Relaxed crystal structures

CoPtTe4 (C2/m), relaxed in r2SCAN+rVV10:
{"group": "C2/m", "cell": {"a": 12.658, "b": 3.914, "c": 6.809, "beta": 122.32}, "sites": [["Co", "2a", 0, 0, 0], ["Pt", "2d", 0, 0.5, 0.5], ["Te", "4i", 0.1242, 0, 0.8055], ["Te", "4i", 0.3778, 0, 0.7248]]}

ZrTiTe4 (C2/m), relaxed in r2SCAN+rVV10:
{"group": "C2/m", "cell": {"a": 14.927, "b": 3.884, "c": 6.754, "beta": 116.72}, "sites": [["Zr", "2a", 0, 0, 0], ["Ti", "2d", 0, 0.5, 0.5], ["Te", "4i", 0.1282, 0, 0.7841], ["Te", "4i", 0.3683, 0, 0.6918]]}

WMoTe4 (Pmma), relaxed in r2SCAN+rVV10:
{"group": "Pmma", "cell": {"a": 14.193, "b": 3.542, "c": 6.134}, "sites": [["Mo", "2e", 0.25, 0, 0.3324], ["W", "2f", 0.25, 0.5, 0.8342], ["Te", "4i", 0.1236, 0, 0.6663], ["Te", "4j", 0.1233, 0.5, 0.1669]]}

WMoTe4 (Pmn21), relaxed in r2SCAN+rVV10:
{"group": "Pmn2_1", "cell": {"a": 3.496, "b": 6.301, "c": 14.272}, "sites": [["W", "2a", 0, 0.596, 0.5], ["Mo", "2a", 0, 0.0463, 0.0145], ["Te", "2a", 0, 0.8523, 0.6519], ["Te", "2a", 0, 0.6511, 0.1087], ["Te", "2a", 0, 0.3058, 0.8624], ["Te", "2a", 0, 0.2025, 0.4054]]}

TaReTe4 (Pmma), relaxed in r2SCAN+rVV10:
{"group": "Pmma", "cell": {"a": 14.252, "b": 3.576, "c": 6.165}, "sites": [["Ta", "2e", 0.25, 0, 0.3324], ["Re", "2f", 0.25, 0.5, 0.8454], ["Te", "4i", 0.1269, 0, 0.677], ["Te", "4j", 0.1206, 0.5, 0.1649]]}

ReTcTe4 (P-1), relaxed in r2SCAN+rVV10:
{"group": "P-1", "cell": {"a": 7.042, "b": 7.22, "c": 7.321, "alpha": 106.18, "beta": 75.49, "gamma": 119.64}, "sites": [["Re", "2i", 0.1896, 0.2015, 0.004], ["Tc", "2i", 0.7506, 0.1796, 0.0095], ["Te", "2i", 0.8673, 0.1179, 0.2944], ["Te", "2i", 0.385, 0.1627, 0.2555], ["Te", "2i", 0.3816, 0.6356, 0.19], ["Te", "2i", 0.8824, 0.6058, 0.2156]]}

ReTcTe4 (P-1), relaxed in r2SCAN+rVV10:
{"group": "P-1", "cell": {"a": 7.051, "b": 7.217, "c": 8.503, "alpha": 69.26, "beta": 78.1, "gamma": 119.73}, "sites": [["Re", "2i", 0.1885, 0.1982, 0.0032], ["Tc", "2i", 0.7449, 0.1695, 0.011], ["Te", "2i", 0.7366, 0.85, 0.2928], ["Te", "2i", 0.2671, 0.9251, 0.2545], ["Te", "2i", 0.2967, 0.4631, 0.1871], ["Te", "2i", 0.786, 0.4093, 0.2141]]}
